Relaxed surfaces of NaAlSi6OC4N14 (P1)

Miller indices refer to the conventional cell with roughly a = 5.5 Å, b = 4.9 Å, c = 27.5 Å, alpha = 84.9°, beta = 86.8°, gamma = 90.0°. A slab's termination, or an adsorbate's site, needn't be the most stable one. Unless it was free, the lattice is the bulk crystal's, which may come from another functional.

A (10-1) slab (4 Al, 16 C, 56 N, 4 Na, 4 O and 24 Si atoms), relaxed in r2SCAN with the first 45 atoms held:
108
Lattice="4.8535 0 0 -2.4182 28.1977 0 0 0 24.3552" pbc="T T F"
N 1.856 0.64 9.953
Si -1.314 16.734 10.036
Al -0.414 11.531 10.056
N 1.389 19.705 10.214
N 1.858 17.013 10.273
C 1.355 20.905 10.301
N 1.862 24.795 10.331
N 3.008 7.898 10.363
N 1.385 22.106 10.387
C 3.224 9.075 10.593
Si -1.31 25.071 10.554
N 3.433 10.239 10.892
Si 1.114 23.541 11.246
N 4.285 0.28 11.266
N 0.629 12.352 11.336
O -1.031 26.503 11.268
Si -1.309 28.104 11.326
C 0.975 13.51 11.464
N -0.563 23.835 11.499
N 1.396 14.633 11.63
N -0.562 16.717 11.596
Na -0.491 6.345 11.652
Si 1.113 16.309 11.664
Si 3.537 0.898 12.692
Na 1.937 10.858 12.723
N -1.055 21.38 12.708
N 1.857 0.522 12.755
N 3.842 2.57 12.771
Si -1.311 23.054 12.847
N 1.866 23.452 12.8
C 3.412 3.692 12.922
C -1.078 20.195 12.93
N 3.059 4.849 13.039
Si -1.312 17.336 13.028
N 1.864 16.945 13.083
N -1.048 19.01 13.15
N 1.008 6.961 13.481
C 0.799 8.125 13.781
N 0.584 9.302 14.013
N 4.284 0.146 14.056
Si 1.112 24.076 14.222
Si 1.103 0.469 14.31
Al 2.012 5.668 14.318
N -0.559 23.661 14.278
O 1.354 25.682 14.252
N -0.943 22.749 7.239
N 4.108 4.03 7.423
C -0.879 21.558 7.408
N 1.848 24.734 7.503
N 1.849 2.213 7.571
C 3.561 5.127 7.616
N -0.735 20.361 7.554
Si 3.392 2.57 7.811
N 3.099 6.212 7.807
Na 2.561 11.234 7.789
N 1.883 18.49 7.794
Si -1.528 24.214 7.839
Si -1.455 18.938 8.062
N 1.083 8.402 8.274
C 0.661 9.508 8.456
N 0.276 10.688 8.548
N 4.301 1.531 8.772
Si 1.145 25.434 8.857
Si 1.118 1.921 9.031
Al 2.032 7.029 9.043
N -0.54 24.979 8.98
O 1.303 27.054 8.955
N -0.536 17.989 9.098
N 3.421 12.86 9.245
N -1.03 15.255 9.233
C 3.602 14.063 9.277
Si 1.165 18.271 9.286
Si 3.516 0.288 9.702
C 1.119 4.533 9.942
N 1.045 5.751 9.913
N 1.176 3.328 10.067
N -1.168 13.864 14.238
C 3.592 12.662 14.392
N -0.561 16.578 14.387
N 3.488 11.45 14.455
Si 1.11 16.857 14.638
N 1.359 1.948 15.127
C 1.157 3.14 15.087
N 0.99 4.347 15.127
Si 1.143 27.115 15.07
N -0.554 27.406 15.232
Al -0.399 10.152 15.331
Si -1.279 15.254 15.286
N 1.89 15.592 15.525
N 1.413 18.304 15.483
N 1.899 23.264 15.58
N 2.708 6.509 15.827
C 3.08 7.692 15.919
C 1.508 19.417 15.898
Si -1.255 23.511 15.877
N 3.48 8.807 16.098
Si -1.517 26.473 16.245
N 1.678 20.542 16.337
Si 0.963 22.041 16.308
Si 0.982 14.581 16.519
Na 0.096 5.896 16.606
N 0.664 10.964 16.576
O -0.987 25.005 16.568
N 1.856 26.995 16.571
C 1.142 12.041 16.757
N -0.553 14.975 16.751
N -0.548 22.307 16.776
N 1.703 13.136 16.936

A (100) slab (4 Al, 16 C, 56 N, 4 Na, 4 O and 24 Si atoms), relaxed in r2SCAN with the first 48 atoms held:
108
Lattice="4.8535 0 0 -2.4177 27.2988 0 0 0 25.5541" pbc="T T F"
N 4.283 2.272 10.791
Si 1.113 17.301 10.772
N -1.055 22.478 10.815
Si 1.102 2.638 10.977
N 1.024 6.6 11.044
N 3.008 8.797 11.123
C 3.224 9.997 11.121
C 0.975 14.516 11.118
N 1.396 15.65 11.064
C 1.179 5.409 11.23
N 3.433 11.196 11.189
N 0.629 13.355 11.216
C -1.078 21.358 11.262
N 1.352 4.24 11.501
O 1.354 26.998 11.498
N -1.048 20.238 11.708
Si 1.112 25.416 11.779
Si 3.53 1.242 11.949
Si -1.312 18.573 11.912
N -0.559 25.02 11.915
N 1.864 18.199 12.042
N 1.856 1.597 12.125
Na -0.491 7.523 12.689
Na 1.937 12.158 12.866
N 1.862 25.003 13.278
N -0.566 18.081 13.392
Si -1.31 25.316 13.444
N 4.285 1.498 13.483
Si 1.11 1.142 13.614
Si 1.112 18.413 13.584
N 1.386 22.375 13.854
O -1.03 26.86 13.867
C 1.356 21.181 14.001
N -1.028 15.433 14.051
N 1.389 19.986 14.148
N 3.059 6.324 14.339
C -1.225 14.266 14.319
C 3.412 5.166 14.447
N 1.008 8.481 14.363
C 0.799 9.681 14.432
N 0.584 10.881 14.432
Si 1.115 23.949 14.419
N 3.842 4.036 14.517
N 3.455 13.078 14.507
Si -1.313 17.037 14.548
N -0.563 24.286 14.609
N 1.858 17.357 14.726
Si 3.537 2.38 14.762
N 1.855 25.403 7.813
N -0.584 18.486 7.92
N 4.267 1.726 8.017
Na 2.551 11.601 7.961
O -0.849 27.223 7.973
N 1.583 20.382 8.068
Si -1.496 25.765 8.223
C 1.388 21.572 8.255
Si 0.926 1.364 8.38
Si 0.904 18.894 8.36
N 1.254 22.745 8.42
N -1.204 15.827 8.615
N 0.247 11.226 8.802
N 3.053 6.628 8.944
C 0.651 10.057 8.938
C 3.496 14.665 8.9
Si 1.139 24.378 8.914
N 3.79 4.321 8.955
C 3.386 5.471 8.971
N 1.091 8.943 8.972
Si -1.303 17.487 9.044
N 3.363 13.47 9.111
Si 3.574 2.669 9.22
N -0.546 24.733 9.172
N 1.868 17.855 9.298
N 1.882 2.266 9.443
Al 2.034 7.72 9.963
Al -0.442 12.341 10.131
N 1.86 24.514 10.512
N -0.566 17.683 10.633
Si -1.318 24.138 10.639
N 1.857 2.022 14.9
Al 1.996 7.352 15.423
Al -0.372 11.984 15.594
N 1.885 24.305 15.964
N -0.55 17.445 16.069
N 4.303 1.806 16.233
Si -1.279 23.913 16.168
Si 1.14 17.053 16.323
N -1.124 22.231 16.395
Si 1.128 2.211 16.491
N 0.952 6.218 16.451
C 3.098 9.635 16.616
N 3.558 10.741 16.592
N 0.651 13.082 16.593
C 0.956 14.25 16.605
C 1.071 5.024 16.66
N 2.682 8.468 16.747
N 1.33 15.406 16.67
C -1.039 21.122 16.843
N 1.209 3.857 16.945
Si -1.527 18.463 17.017
Si 0.927 25.203 17.033
Si 3.336 0.813 17.196
N -0.904 19.997 17.282
N -0.577 24.799 17.4
N 1.841 18.06 17.462
O 1.548 26.638 17.454
N 1.843 1.199 17.616
Na 0.165 8.147 17.577

A (101) slab (4 Al, 16 C, 56 N, 4 Na, 4 O and 24 Si atoms), relaxed in r2SCAN with the first 38 atoms held:
108
Lattice="4.8535 0 0 -2.4173 27.4797 0 0 0 25.3825" pbc="T T F"
Si 3.536 2.358 10.699
N 1.856 2.036 10.901
N 3.433 11.014 10.866
C 3.223 9.825 11.038
N 3.008 8.649 11.278
N 1.385 22.5 11.258
Si 1.114 24.154 11.5
N 1.024 6.481 11.637
C 1.355 21.358 11.64
N -0.563 24.523 11.62
N -0.567 18.199 11.658
Si 1.112 18.563 11.781
N 1.389 20.216 12.021
C 1.178 5.35 12.055
N 4.283 2.188 12.247
Na 1.936 12.289 12.318
Si 1.102 2.584 12.358
N 1.352 4.258 12.553
N -1.028 15.734 12.83
Si -1.314 17.406 12.999
N 1.866 24.67 12.968
Na -0.492 7.711 13.065
N 1.858 17.754 13.11
Si -1.311 24.321 13.164
C -1.225 14.645 13.325
O 1.354 27.287 13.451
Si 3.529 1.409 13.587
N 1.856 1.792 13.69
N 3.455 13.517 13.744
N -1.055 22.722 13.68
Si 1.112 25.792 14.041
N 0.584 11.349 14.107
C 0.799 10.173 14.346
C -1.078 21.713 14.34
N -0.559 25.431 14.252
N -0.562 17.989 14.446
N 1.008 8.983 14.516
Si 1.113 17.639 14.665
N -0.815 14.945 7.332
N 1.876 23.777 7.594
N 1.842 16.801 7.748
C -1.041 13.82 7.795
Si 3.362 16.338 7.95
O 1.419 26.467 8
Na 3.877 7.776 8.067
N -0.871 21.903 8.148
Si -1.495 23.447 8.116
N 1.85 0.99 8.245
N 3.618 12.721 8.229
Si 3.323 0.408 8.508
Si 1.168 24.919 8.571
N 0.549 10.47 8.816
C -0.948 20.897 8.83
N 1.364 8.175 8.882
C 0.971 9.355 8.892
N -0.53 24.642 8.855
N -0.562 17.21 9.054
Si 1.13 16.872 9.242
N -0.962 19.913 9.511
N 4.288 1.205 9.631
N 3.198 6.15 9.58
Al -0.374 11.851 9.589
Si 1.136 0.931 9.748
C 3.526 5.015 9.859
N 3.918 3.898 10.093
N 1.288 15.391 10.125
Si -1.321 18.355 10.111
N 1.867 24.966 10.183
C 0.932 14.245 10.266
N 1.855 18.065 10.306
Si -1.307 25.326 10.288
Al 2.056 7.343 10.392
O -1.037 26.909 10.416
N 0.633 13.086 10.499
N 3.07 6.92 14.877
N 4.268 1.936 15.046
Al -0.372 12.647 14.991
N -1.054 20.687 14.962
C 3.335 5.749 15.106
Si 1.084 1.6 15.238
N 3.653 4.595 15.246
N 1.466 16.119 15.326
C 1.086 14.99 15.536
Si -1.266 19.105 15.595
N 1.889 25.551 15.604
N 1.887 18.806 15.716
O 1.33 0.099 15.802
Al 2.049 8.131 15.794
N 0.77 13.85 15.798
Si -1.273 25.961 15.761
Si 3.532 3.1 16.117
N 1.848 2.731 16.313
C 3.391 10.639 16.493
N 3.794 11.818 16.501
N 2.951 9.532 16.573
Si 0.939 24.756 16.756
Si 0.957 19.596 16.868
N 1.189 7.254 17.147
N -0.54 19.073 17.099
N -0.574 25.174 17.066
Na 1.431 12.175 17.297
Si 0.921 3.617 17.403
N 1.625 23.37 17.421
C 1.596 22.167 17.474
N 4.246 3.185 17.61
C 1.378 6.146 17.565
N 1.646 20.958 17.556
N 1.6 5.015 18.013

A (001) slab (4 Al, 16 C, 56 N, 4 Na, 4 O and 24 Si atoms), relaxed in r2SCAN with the first 80 atoms held:
108
Lattice="5.4678 0 0 -0.0008 9.707 0 0 0 42.0937" pbc="T T F"
Si 1.783 1.317 12.439
Si 3.457 3.751 12.435
Si 1.783 6.171 12.439
Si 3.457 8.605 12.435
N 3.296 0.571 12.812
N 1.941 2.997 12.785
N 3.295 5.424 12.812
N 1.941 7.851 12.785
N 0.566 0.569 13.404
N 4.672 2.998 13.396
N 0.566 5.423 13.404
N 4.672 7.851 13.396
Si 4.52 1.324 13.763
Si 0.72 3.744 13.75
Si 4.52 6.178 13.763
Si 0.72 8.598 13.75
O 4.173 1.083 15.332
O 1.079 3.467 15.311
O 4.173 5.936 15.332
O 1.078 8.32 15.311
Si 4.56 1.324 16.892
Si 0.76 3.746 16.88
Si 4.559 6.177 16.892
Si 0.759 8.599 16.88
N 0.616 0.574 17.203
N 0.616 5.428 17.203
N 4.722 2.995 17.277
N 4.721 7.849 17.277
N 1.992 2.999 17.829
N 1.991 7.853 17.829
N 3.347 0.57 17.862
N 3.347 5.423 17.862
Si 1.824 1.322 18.178
Si 3.496 3.747 18.234
Si 1.824 6.175 18.178
Si 3.495 8.601 18.234
N 1.366 1.051 19.787
N 1.365 5.904 19.787
N 3.795 3.492 19.887
N 3.794 8.345 19.887
C 1.593 1.08 20.969
C 4.316 3.514 20.974
C 1.592 5.934 20.969
C 4.315 8.367 20.974
N 4.835 3.484 22.062
N 4.835 8.338 22.062
N 1.819 1.047 22.151
N 1.819 5.901 22.151
Si 5.151 3.748 23.711
Si 5.15 8.601 23.711
Si 1.362 1.324 23.758
Si 1.362 6.178 23.758
N 5.305 0.572 24.074
N 1.192 3.003 24.102
N 5.305 5.426 24.074
N 1.192 7.856 24.102
N 2.573 0.578 24.735
N 3.927 2.999 24.68
N 2.572 5.432 24.735
N 3.927 7.852 24.68
Si 4.098 1.323 25.056
Si 2.416 3.75 25.066
Si 4.098 6.177 25.056
Si 2.415 8.603 25.066
N 4.5 1.04 26.684
N 2.027 3.464 26.7
N 4.5 5.894 26.684
N 2.026 8.318 26.7
C 4.63 1.461 27.811
C 2.373 3.661 27.846
C 4.63 6.315 27.811
C 2.373 8.515 27.846
N 4.806 1.807 28.963
N 2.639 3.835 29.019
N 4.806 6.66 28.963
N 2.639 8.688 29.019
Na 1.064 0.5 30.047
Na 1.064 5.353 30.047
Al 3.781 2.85 30.087
Al 3.781 7.704 30.087
Na 3.949 6.244 8.015
Al 1.353 3.622 8.436
N 3.145 3.864 8.501
N 0.54 5.223 8.628
N 2.928 8.125 8.593
N 0.645 2.037 8.712
C 3.515 3.683 9.66
C 0.97 5.624 9.724
C 3.349 8.257 9.702
C 1.03 1.533 9.766
N 1.406 1.037 10.795
N 3.904 3.507 10.788
N 1.432 5.936 10.777
N 3.876 8.331 10.842
N 2.73 1.845 31.145
N 4.959 3.853 31.102
N 2.673 6.714 31.246
N 4.975 8.607 31.189
C 5.203 4.286 32.196
C 2.942 1.332 32.274
C 5.293 8.31 32.315
C 2.812 6.647 32.451
N 3.107 0.82 33.343
N 0.072 4.8 33.272
N 0.169 7.937 33.45
Al 4.813 6.346 33.66
N 3.012 6.593 33.673
Na 2.162 8.845 34.307

A (10-2) slab (6 Al, 24 C, 84 N, 6 Na, 6 O and 36 Si atoms), relaxed in r2SCAN with the first 75 atoms held:
162
Lattice="4.8535 0 0 -2.4186 30.0797 0 0 0 29.9095" pbc="T T F"
N 1.353 0.12 11.745
Si 1.114 22.068 11.711
C 1.179 1.308 11.917
N 0.584 7.566 11.934
N -0.563 22.314 12.011
N 1.024 2.485 12.175
O -1.031 24.981 12.253
N 1.864 15.253 12.361
Si 3.542 15.647 12.376
Si -1.309 26.547 12.59
N 1.867 26.925 12.597
N 3.455 9.586 12.801
N -1.048 17.274 12.79
C -1.078 18.479 12.781
N -1.055 19.685 12.77
N 3.008 4.503 13.045
C 3.629 10.761 13.057
N 3.826 11.945 13.23
Si -1.311 21.309 13.201
N 1.866 21.709 13.225
Al -0.414 8.135 13.381
C 3.224 5.622 13.479
N -0.566 14.652 13.576
Si 1.112 14.892 13.876
Na 4.363 2.748 14.042
N 3.434 6.716 13.977
N -0.561 26.902 14.105
Si 1.119 27.283 14.109
Si 3.54 13.26 14.275
N 1.423 28.915 14.481
N 1.858 13.493 14.557
N -0.559 21.655 14.717
Si 1.112 22.073 14.734
N 0.63 8.717 14.786
C 0.994 29.994 14.826
N 1.389 16.154 14.972
O 1.354 23.649 15.046
N 3.059 1.032 15.145
C 0.975 9.835 15.116
C 1.356 17.32 15.268
N 1.865 26.303 15.32
N 1.396 10.911 15.476
N 1.386 18.487 15.565
Si -1.315 26.576 15.627
Si 1.113 12.556 15.803
N -0.562 12.969 15.808
Na 1.937 7.003 15.889
N 1.009 3.034 15.951
N 1.862 21.144 15.982
Si 1.112 24.923 16.026
Si -1.31 21.376 16.249
N -0.561 25.19 16.319
Al 2.013 1.614 16.548
C 0.8 4.127 16.45
Si 1.115 19.748 16.662
N -1.065 27.879 16.696
N 0.585 5.246 16.886
C -1.239 29.067 16.868
N -0.563 19.994 16.962
N 1.025 0.165 17.126
O -1.03 22.661 17.204
N 1.864 12.932 17.312
Si 3.542 13.327 17.327
Si -1.308 24.227 17.542
N 1.867 24.605 17.548
N -1.048 14.954 17.741
C -1.077 16.159 17.732
N -1.055 17.365 17.722
N 3.456 7.266 17.752
N 3.009 2.183 17.997
C 3.629 8.441 18.008
N 3.826 9.625 18.181
Si -1.311 18.989 18.152
N 1.867 19.389 18.176
Al -0.413 5.815 18.333
N -0.646 19.697 7.552
C -0.81 20.899 7.569
N -0.893 22.102 7.561
N 1.85 18.052 7.707
Si -1.435 18.265 7.899
N 3.649 11.987 7.958
C 3.736 13.183 8.118
N -1.026 14.391 8.206
N 1.848 23.925 8.246
Si -1.516 23.38 8.466
N 2.945 6.697 8.615
C 3.245 7.84 8.749
N -0.546 17.066 8.659
N 3.509 9.054 8.948
Al -0.59 10.583 8.856
Si 1.127 17.349 9.025
Na -0.347 5.127 9.074
N -0.556 29.345 9.169
Si 3.537 15.642 9.31
N 4.023 1.203 9.46
Si 0.953 29.737 9.549
N 1.864 15.887 9.61
N -0.544 23.901 9.75
Si 1.144 24.354 9.704
C 3.503 2.255 9.839
N 0.735 11.011 10.019
O 1.319 25.935 10.079
N 3.076 3.324 10.192
C 1.05 12.175 10.24
N 1.133 18.401 10.403
N 1.886 28.605 10.367
N 1.425 13.294 10.462
C 1.242 19.597 10.527
N 1.401 20.793 10.624
Si -1.278 28.901 10.604
Si 1.12 14.936 10.838
N -0.564 15.307 10.843
Na 2.002 9.115 10.883
N 0.972 5.327 11.049
N 1.859 23.464 11.044
Si 1.102 27.204 11.062
Si -1.318 23.698 11.316
N -0.564 27.502 11.359
C 0.78 6.433 11.519
Al 2.013 3.929 11.608
C 3.202 3.316 18.408
N -0.562 12.344 18.546
Si 1.114 12.582 18.83
N 3.386 4.425 18.878
Na 4.413 0.618 19.035
N -0.577 24.566 19.07
Si 1.111 24.905 19.074
Si 3.588 10.928 19.301
N 1.887 11.174 19.5
N 1.423 26.549 19.457
N 0.652 6.409 19.749
N -0.557 19.316 19.663
Si 1.112 19.738 19.685
C 1.042 27.663 19.689
N 1.436 13.847 19.917
N 0.722 28.826 19.915
O 1.331 21.304 19.993
C 1.08 7.475 20.104
N 1.844 23.939 20.286
Si 0.952 10.069 20.356
N 1.6 8.529 20.484
C 1.525 14.864 20.532
Si -1.341 24.224 20.597
N -0.541 10.512 20.743
N 1.093 0.739 20.949
Na 2.128 4.528 20.899
N 1.9 18.695 20.874
Si 1.117 22.552 21.068
Al -0.604 29.272 21.067
C 0.773 1.935 21.171
N 1.69 15.886 21.174
Si -1.254 18.883 21.21
N 0.432 3.066 21.321
N -0.581 22.807 21.257
Si 0.967 17.367 21.386
N -1.075 25.491 21.691
C -1.164 26.694 21.797
N -0.55 17.535 21.876
N -1.251 27.89 21.974
Si -1.535 21.718 22.11
O -0.991 20.22 22.165
N 1.832 22.158 22.516
